Relaxed structures: Fm-3m Cu(110) on P31c Si3N4(10-10)

9 cells of Cu(110) on 2 of Si3N4(10-10), with [1-1-4] along [1-210]; the film is strained by +4.9% and +2.3% in the plane and −1.8% along its normal. The learned potential PET-MAD placed the film on the substrate, for up to three pairs of terminations. DFT then relaxed up to 6 Å on each side of the interface, with the rest of the substrate held and the rest of the film rigid, and the same atoms of each slab alone.

The interface (Cu90N96Si72), relaxed in r2SCAN+rVV10:
258
Lattice="0 7.7442 0 -11.2272 0 0 0 0 44.8" pbc="T T F"
Si -5.657 0.753 6.782
Si -0.044 0.753 6.782
N -9.63 1.053 6.923
N -4.016 1.053 6.923
N -9.039 3.832 7.058
N -3.425 3.832 7.058
N -6.952 1.631 7.253
N -1.338 1.631 7.253
N -11.148 6.882 7.273
N -5.534 6.882 7.273
Si -8.588 2.337 7.405
Si -2.974 2.337 7.405
N -8.276 6.314 7.63
N -2.663 6.314 7.63
Si -9.547 7.311 7.884
Si -3.933 7.311 7.884
Si -8.569 4.718 8.373
Si -2.955 4.718 8.373
Si -6.773 6.425 8.393
Si -1.159 6.425 8.393
Si -6.821 1.581 9.072
Si -1.208 1.581 9.072
N -6.881 4.861 9.069
N -1.267 4.861 9.069
N -8.334 2.305 9.223
N -2.721 2.305 9.223
N -11.06 2.429 9.56
N -5.447 2.429 9.56
N -9.642 7.73 9.553
N -6.766 7.704 9.567
N -4.028 7.73 9.553
N -1.152 7.704 9.567
N -9.76 4.974 9.687
N -4.146 4.974 9.687
Si -5.645 4.106 9.998
Si -0.031 4.106 9.998
Si -9.627 1.611 10.085
Si -4.014 1.611 10.085
Si -9.611 6.413 10.637
Si -3.997 6.413 10.637
Si -6.785 7.4 11.239
Si -1.172 7.4 11.239
N -8.209 6.502 11.635
N -2.595 6.502 11.635
N -5.929 3.872 11.73
N -0.316 3.872 11.73
N -11.004 6.506 11.658
N -5.39 6.506 11.658
N -9.697 1.687 11.806
N -4.083 1.687 11.806
N -6.89 1.158 12.111
N -1.277 1.158 12.111
Si -5.615 2.301 12.382
Si -0.001 2.301 12.382
Si -5.615 5.221 12.765
Si -0.001 5.221 12.765
Si -8.422 1.349 12.931
Si -2.808 1.349 12.931
Si -8.422 6.173 13.315
Si -2.808 6.173 13.315
N -9.697 5.03 13.585
N -4.083 5.03 13.585
N -6.89 5.559 13.891
N -1.277 5.559 13.891
N -8.736 0 13.966
N -3.123 0 13.966
N -8.203 2.628 14.089
N -2.589 2.628 14.089
N -11.009 2.664 14.068
N -5.396 2.664 14.068
Si -9.587 3.558 14.502
Si -3.973 3.558 14.502
Si -6.78 2.557 15.08
Si -1.166 2.557 15.08
Si -6.78 5.501 15.623
Si -1.166 5.501 15.623
Si -8.422 0.222 15.652
Si -2.808 0.222 15.652
N -6.89 1.028 15.896
N -1.277 1.028 15.896
N -9.584 3.872 16.201
N -6.777 3.872 16.201
N -3.97 3.872 16.201
N -1.163 3.872 16.201
N -11.009 6.324 16.223
N -8.203 6.324 16.181
N -5.396 6.324 16.223
N -2.589 6.324 16.181
N -9.697 1.028 16.507
N -4.083 1.028 16.507
Si -5.615 0.222 16.751
Si -0.001 0.222 16.751
Si -9.587 5.501 16.78
Si -3.973 5.501 16.78
Si -9.587 2.557 17.323
Si -3.973 2.557 17.323
Si -6.78 3.558 17.901
Si -1.166 3.558 17.901
N -11.009 2.628 18.314
N -5.396 2.628 18.314
N -8.203 2.664 18.335
N -2.589 2.664 18.335
N -5.929 0 18.437
N -0.316 0 18.437
N -9.697 5.559 18.512
N -4.083 5.559 18.512
N -6.89 5.03 18.818
N -1.277 5.03 18.818
Si -5.615 6.173 19.088
Si -0.001 6.173 19.088
Si -5.615 1.349 19.472
Si -0.001 1.349 19.472
Si -8.422 5.221 19.638
Si -2.808 5.221 19.638
Si -8.422 2.301 20.022
Si -2.808 2.301 20.022
N -9.697 1.158 20.292
N -4.083 1.158 20.292
N -6.895 1.677 20.583
N -1.258 1.721 20.596
N -8.742 3.881 20.69
N -3.087 3.887 20.708
N -11.004 6.504 20.767
N -8.185 6.499 20.776
N -5.394 6.519 20.775
N -2.59 6.51 20.765
Si -9.579 7.404 21.169
Si -3.978 7.42 21.215
Si -6.776 6.43 21.793
Si -1.183 6.434 21.756
Si -6.762 1.646 22.311
Si -1.189 1.648 22.32
Si -8.452 4.115 22.393
Si -2.809 4.131 22.421
N -6.923 4.943 22.676
N -1.317 5.006 22.747
N -1.194 0.005 22.824
N -8.196 2.459 22.839
N -6.763 0.01 22.901
N -5.41 2.518 22.876
N -2.604 2.466 22.887
N -9.533 7.705 22.85
N -3.995 7.741 22.902
N -11.066 2.339 23.127
N -4.085 4.924 23.322
Si -9.534 1.587 23.361
Si -4.023 1.648 23.409
N -9.673 4.894 23.354
Si -5.642 4.123 23.564
Si -0.111 4.732 23.997
Si -9.538 6.464 24.042
Si -4.021 6.472 24.137
Si -1.183 7.361 24.493
Si -6.72 7.403 24.603
N -11.086 6.339 24.844
Si -0.1 2.243 24.894
N -9.723 1.579 25.106
N -4.135 1.702 25.145
N -6.024 3.843 25.197
N -5.369 6.605 25.167
N -8.299 6.802 25.186
N -2.684 6.871 25.156
N -0.541 3.776 25.306
N -1.231 1.097 25.35
N -6.948 1.166 25.452
Si -5.651 2.343 25.839
Si -8.586 0.645 26.014
Si -2.841 0.949 26.004
Cu -5.782 5.052 26.677
Cu -8.45 5.647 27.021
Cu -11.031 6.298 26.996
Cu -4.874 7.504 27.02
Cu -2.473 6.683 27.141
Cu -0.883 3.304 27.152
Cu -3.311 3.88 27.218
Cu -9.749 2.273 27.28
Cu -6.918 1.175 27.512
Cu -9.119 0.03 28.243
Cu -0.428 0.782 28.233
Cu -2.898 1.566 28.229
Cu -5.269 2.724 28.21
Cu -7.804 3.511 28.287
Cu -10.254 4.361 28.351
Cu -6.664 6.667 28.438
Cu -1.541 5.088 28.533
Cu -4.22 5.758 28.502
Cu -4.848 0.381 29.45
Cu -1.006 2.888 29.519
Cu -8.537 5.58 29.541
Cu -10.973 6.474 29.479
Cu -2.317 7.226 29.531
Cu -9.787 2.133 29.602
Cu -3.448 3.735 29.621
Cu -6.049 4.629 29.601
Cu -7.311 1.274 29.729
Cu -0.44 0.786 30.762
Cu -2.927 1.615 30.764
Cu -5.385 2.523 30.772
Cu -7.937 3.419 30.806
Cu -10.451 4.281 30.805
Cu -6.681 6.835 30.846
Cu -9.173 7.698 30.793
Cu -1.659 5.109 30.883
Cu -4.168 5.974 30.865
Cu -4.803 0.389 31.991
Cu -9.808 2.1 32.027
Cu -1.071 2.935 32.008
Cu -3.548 3.806 32.045
Cu -6.053 4.673 32.028
Cu -8.564 5.544 32.021
Cu -11.031 6.418 32.007
Cu -2.294 7.271 32.023
Cu -7.301 1.253 32.084
Cu -0.442 0.809 33.268
Cu -2.937 1.67 33.268
Cu -5.432 2.53 33.268
Cu -7.927 3.391 33.268
Cu -10.421 4.251 33.268
Cu -1.689 5.112 33.268
Cu -4.184 5.972 33.268
Cu -6.679 6.833 33.268
Cu -9.174 7.693 33.268
Cu -4.807 0.379 34.487
Cu -7.302 1.239 34.487
Cu -9.797 2.099 34.487
Cu -1.065 2.96 34.487
Cu -3.56 3.82 34.487
Cu -6.055 4.681 34.487
Cu -8.55 5.541 34.487
Cu -11.045 6.402 34.487
Cu -2.312 7.262 34.487
Cu -0.437 0.808 35.691
Cu -2.932 1.669 35.691
Cu -5.427 2.529 35.691
Cu -7.922 3.389 35.691
Cu -10.417 4.25 35.691
Cu -1.685 5.11 35.691
Cu -4.18 5.971 35.691
Cu -6.675 6.831 35.691
Cu -9.17 7.692 35.691
Cu -4.806 0.375 36.988
Cu -7.301 1.235 36.988
Cu -9.796 2.096 36.988
Cu -1.063 2.956 36.988
Cu -3.558 3.817 36.988
Cu -6.053 4.677 36.988
Cu -8.548 5.538 36.988
Cu -11.043 6.398 36.988
Cu -2.311 7.259 36.988
Cu -0.441 0.804 38.066
Cu -2.936 1.664 38.066
Cu -5.431 2.525 38.066
Cu -7.926 3.385 38.066
Cu -10.421 4.246 38.066
Cu -1.689 5.106 38.066
Cu -4.184 5.967 38.066
Cu -6.679 6.827 38.066
Cu -9.174 7.688 38.066

The strained slab of Fm-3m Cu(110) alone (Cu90), relaxed in r2SCAN+rVV10:
90
Lattice="0 7.7442 0 -11.2272 0 0 0 0 24" pbc="T T F"
Cu -4.81 0.379 6.58
Cu -7.305 1.239 6.58
Cu -9.8 2.1 6.58
Cu -1.068 2.96 6.58
Cu -3.562 3.821 6.58
Cu -6.057 4.681 6.58
Cu -8.552 5.542 6.58
Cu -11.047 6.402 6.58
Cu -2.315 7.262 6.58
Cu -0.443 0.809 7.653
Cu -2.938 1.67 7.653
Cu -5.433 2.53 7.653
Cu -7.928 3.391 7.653
Cu -10.423 4.251 7.653
Cu -1.691 5.112 7.653
Cu -4.186 5.972 7.653
Cu -6.681 6.833 7.653
Cu -9.176 7.693 7.653
Cu -4.809 0.38 8.942
Cu -7.304 1.24 8.942
Cu -9.799 2.1 8.942
Cu -1.067 2.961 8.942
Cu -3.561 3.821 8.942
Cu -6.056 4.682 8.942
Cu -8.551 5.542 8.942
Cu -11.046 6.403 8.942
Cu -2.314 7.263 8.942
Cu -0.443 0.81 10.151
Cu -2.938 1.67 10.151
Cu -5.433 2.531 10.151
Cu -7.928 3.391 10.151
Cu -10.423 4.252 10.151
Cu -1.691 5.112 10.151
Cu -4.186 5.973 10.151
Cu -6.681 6.833 10.151
Cu -9.175 7.694 10.151
Cu -4.81 0.38 11.382
Cu -7.305 1.241 11.382
Cu -9.8 2.101 11.382
Cu -1.068 2.962 11.382
Cu -3.562 3.822 11.382
Cu -6.058 4.683 11.382
Cu -8.552 5.543 11.382
Cu -11.047 6.404 11.382
Cu -2.315 7.264 11.382
Cu -0.445 0.811 12.612
Cu -2.939 1.671 12.612
Cu -5.434 2.532 12.612
Cu -7.929 3.392 12.612
Cu -10.424 4.253 12.612
Cu -1.692 5.113 12.612
Cu -4.187 5.974 12.612
Cu -6.682 6.834 12.612
Cu -9.177 7.694 12.612
Cu -4.81 0.38 13.831
Cu -7.305 1.24 13.831
Cu -9.8 2.101 13.831
Cu -1.068 2.961 13.831
Cu -3.562 3.822 13.831
Cu -6.057 4.682 13.831
Cu -8.552 5.543 13.831
Cu -11.047 6.403 13.831
Cu -2.315 7.264 13.831
Cu -0.44 0.809 15.035
Cu -2.935 1.67 15.035
Cu -5.43 2.53 15.035
Cu -7.925 3.391 15.035
Cu -10.42 4.251 15.035
Cu -1.688 5.112 15.035
Cu -4.183 5.972 15.035
Cu -6.677 6.833 15.035
Cu -9.172 7.693 15.035
Cu -4.808 0.376 16.332
Cu -7.303 1.237 16.332
Cu -9.798 2.097 16.332
Cu -1.066 2.958 16.332
Cu -3.561 3.818 16.332
Cu -6.056 4.679 16.332
Cu -8.551 5.539 16.332
Cu -11.046 6.4 16.332
Cu -2.313 7.26 16.332
Cu -0.444 0.805 17.409
Cu -2.939 1.666 17.409
Cu -5.434 2.526 17.409
Cu -7.929 3.387 17.409
Cu -10.424 4.247 17.409
Cu -1.691 5.108 17.409
Cu -4.186 5.968 17.409
Cu -6.681 6.828 17.409
Cu -9.176 7.689 17.409

The interface (Cu90N96Si72), relaxed in r2SCAN+rVV10:
258
Lattice="0 7.7442 0 -11.2272 0 0 0 0 46.08" pbc="T T F"
N -10.384 6.242 7.044
N -4.771 6.242 7.044
N -9.709 1.291 7.227
N -4.096 1.291 7.227
N -8.443 3.973 7.625
N -2.829 3.973 7.625
Si -10.549 0.008 7.735
Si -4.936 0.008 7.735
Si -9.388 5.329 7.927
Si -3.775 5.329 7.927
Si -9.474 2.566 8.236
Si -3.86 2.566 8.236
Si -7.068 3.574 8.895
Si -1.454 3.574 8.895
N -11.09 2.799 9.132
N -5.476 2.799 9.132
N -5.782 0 9.278
N -0.168 0 9.278
N -8.212 2.407 9.434
N -2.599 2.407 9.434
N -9.683 5.553 9.601
N -4.07 5.553 9.601
N -6.954 5.07 9.799
N -1.34 5.07 9.799
Si -5.631 6.179 10.055
Si -0.017 6.179 10.055
Si -5.647 1.431 10.322
Si -0.034 1.431 10.322
Si -8.431 5.232 10.718
Si -2.817 5.232 10.718
Si -8.442 2.238 11.084
Si -2.828 2.238 11.084
N -9.784 1.181 11.296
N -4.171 1.181 11.296
N -6.88 1.651 11.583
N -1.266 1.651 11.583
N -8.733 3.848 11.688
N -3.12 3.848 11.688
N -11.046 6.541 11.742
N -5.433 6.541 11.742
N -8.233 6.516 11.837
N -2.62 6.516 11.837
Si -9.64 7.454 12.199
Si -4.027 7.454 12.199
Si -6.78 6.429 12.784
Si -1.166 6.429 12.784
Si -6.78 1.629 13.327
Si -1.166 1.629 13.327
Si -8.422 4.094 13.356
Si -2.808 4.094 13.356
N -6.89 4.9 13.6
N -1.277 4.9 13.6
N -9.584 0 13.905
N -6.777 0 13.905
N -3.97 0 13.905
N -1.163 0 13.905
N -11.009 2.452 13.926
N -8.203 2.452 13.884
N -5.396 2.452 13.926
N -2.589 2.452 13.884
N -9.697 4.9 14.211
N -4.083 4.9 14.211
Si -9.587 1.629 14.484
Si -3.973 1.629 14.484
Si -5.615 4.094 14.455
Si -0.001 4.094 14.455
Si -9.587 6.429 15.027
Si -3.973 6.429 15.027
Si -6.78 7.431 15.605
Si -1.166 7.431 15.605
N -11.009 6.5 16.018
N -8.203 6.536 16.039
N -5.396 6.5 16.018
N -2.589 6.536 16.039
N -5.929 3.872 16.141
N -0.316 3.872 16.141
N -9.697 1.687 16.216
N -4.083 1.687 16.216
N -6.89 1.158 16.521
N -1.277 1.158 16.521
Si -5.615 2.301 16.792
Si -0.001 2.301 16.792
Si -5.615 5.221 17.176
Si -0.001 5.221 17.176
Si -8.422 1.349 17.342
Si -2.808 1.349 17.342
Si -8.422 6.173 17.726
Si -2.808 6.173 17.726
N -9.697 5.03 17.996
N -4.083 5.03 17.996
N -6.89 5.559 18.301
N -1.277 5.559 18.301
N -8.736 0 18.377
N -3.123 0 18.377
N -8.203 2.628 18.499
N -2.589 2.628 18.499
N -11.009 2.664 18.478
N -5.396 2.664 18.478
Si -9.587 3.558 18.913
Si -3.973 3.558 18.913
Si -6.78 2.557 19.491
Si -1.166 2.557 19.491
Si -6.78 5.501 20.034
Si -1.166 5.501 20.034
Si -8.422 0.222 20.063
Si -2.808 0.222 20.063
N -6.89 1.028 20.307
N -1.277 1.028 20.307
N -9.584 3.872 20.612
N -6.777 3.872 20.612
N -3.97 3.872 20.612
N -1.163 3.872 20.612
N -11.009 6.324 20.633
N -8.203 6.324 20.591
N -5.396 6.324 20.633
N -2.589 6.324 20.591
N -9.697 1.028 20.917
N -4.083 1.028 20.917
Si -5.615 0.222 21.162
Si -0.001 0.222 21.162
Si -9.587 5.501 21.19
Si -3.973 5.501 21.19
Si -9.592 2.558 21.729
Si -3.976 2.556 21.734
Si -6.781 3.545 22.309
Si -1.179 3.558 22.311
N -11.018 2.625 22.709
N -5.396 2.623 22.725
N -8.21 2.652 22.749
N -2.599 2.659 22.755
N -5.917 0.007 22.855
N -9.727 5.515 22.915
N -4.101 5.546 22.913
N -0.321 7.732 22.854
N -6.899 5.011 23.218
N -1.307 5.029 23.215
Si -0.022 6.149 23.502
Si -5.624 6.168 23.493
Si -5.615 1.358 23.898
Si -0.012 1.353 23.866
Si -8.438 5.191 24.023
Si -2.829 5.257 24.049
Si -8.436 2.255 24.428
Si -2.809 2.337 24.45
N -9.727 1.127 24.692
N -4.102 1.208 24.78
N -6.887 1.722 25.024
N -1.253 1.766 24.998
N -8.763 3.835 25.093
N -3.117 3.912 25.104
N -8.209 6.523 25.071
N -2.613 6.579 25.142
N -11.047 6.433 25.207
N -5.408 6.512 25.176
Si -9.615 7.37 25.626
Si -4.011 7.433 25.736
Si -6.836 6.444 26.132
Si -1.25 6.43 26.209
Si -1.091 1.687 26.73
Si -8.318 3.975 26.742
Si -6.638 1.664 26.781
Si -3.035 4.111 26.846
N -6.99 5.008 27.06
N -1.064 0.052 27.245
Cu -4.484 2.155 27.183
N -1.678 5.126 27.285
N -6.809 7.736 27.27
N -2.526 2.492 27.368
N -8.057 2.446 27.456
Cu -8.746 0.286 27.589
Cu -5.194 4.501 27.746
Cu -4.921 7.722 27.969
Cu -10.027 2.235 28.065
Cu -0.779 3.463 28.138
Cu -10.753 6.814 28.195
Cu -8.625 5.648 28.292
Cu -2.698 7.394 28.25
Cu -2.964 1.886 29.309
Cu -1.68 5.354 29.343
Cu -6.812 7.032 29.338
Cu -0.531 0.98 29.443
Cu -5.48 2.562 29.367
Cu -7.963 3.322 29.37
Cu -10.341 4.45 29.456
Cu -4.234 5.969 29.457
Cu -9.272 0.025 29.784
Cu -4.812 0.455 30.523
Cu -6.13 4.744 30.518
Cu -9.903 2.227 30.646
Cu -1.111 3.138 30.611
Cu -3.64 3.913 30.59
Cu -7.336 1.318 30.674
Cu -8.536 5.601 30.708
Cu -11.158 6.508 30.686
Cu -2.391 7.397 30.66
Cu -2.985 1.787 31.803
Cu -5.49 2.614 31.81
Cu -7.993 3.46 31.828
Cu -1.804 5.213 31.822
Cu -6.704 6.917 31.81
Cu -0.512 0.925 31.877
Cu -10.496 4.367 31.89
Cu -4.264 6.053 31.87
Cu -9.222 0.053 32.031
Cu -4.863 0.48 33.057
Cu -7.337 1.343 33.12
Cu -9.87 2.215 33.113
Cu -1.146 3.066 33.092
Cu -3.649 3.903 33.087
Cu -6.136 4.764 33.064
Cu -8.606 5.617 33.126
Cu -11.134 6.495 33.115
Cu -2.396 7.364 33.104
Cu -9.248 0.044 34.332
Cu -0.516 0.904 34.332
Cu -3.011 1.764 34.332
Cu -5.506 2.625 34.332
Cu -8.001 3.486 34.332
Cu -10.496 4.346 34.332
Cu -1.763 5.206 34.332
Cu -4.258 6.067 34.332
Cu -6.753 6.927 34.332
Cu -4.881 0.473 35.551
Cu -7.376 1.334 35.551
Cu -9.871 2.194 35.551
Cu -1.139 3.055 35.551
Cu -3.634 3.915 35.551
Cu -6.129 4.776 35.551
Cu -8.624 5.636 35.551
Cu -11.119 6.496 35.551
Cu -2.386 7.357 35.551
Cu -9.244 0.042 36.755
Cu -0.511 0.903 36.755
Cu -3.006 1.763 36.755
Cu -5.501 2.624 36.755
Cu -7.996 3.484 36.755
Cu -10.491 4.345 36.755
Cu -1.759 5.205 36.755
Cu -4.254 6.066 36.755
Cu -6.749 6.926 36.755
Cu -4.88 0.47 38.053
Cu -7.375 1.33 38.053
Cu -9.87 2.191 38.053
Cu -1.137 3.051 38.053
Cu -3.632 3.911 38.053
Cu -6.127 4.772 38.053
Cu -8.622 5.632 38.053
Cu -11.117 6.493 38.053
Cu -2.385 7.353 38.053
Cu -9.248 0.038 39.13
Cu -0.515 0.898 39.13
Cu -3.01 1.759 39.13
Cu -5.505 2.619 39.13
Cu -8 3.48 39.13
Cu -10.495 4.34 39.13
Cu -1.763 5.201 39.13
Cu -4.258 6.061 39.13
Cu -6.753 6.922 39.13
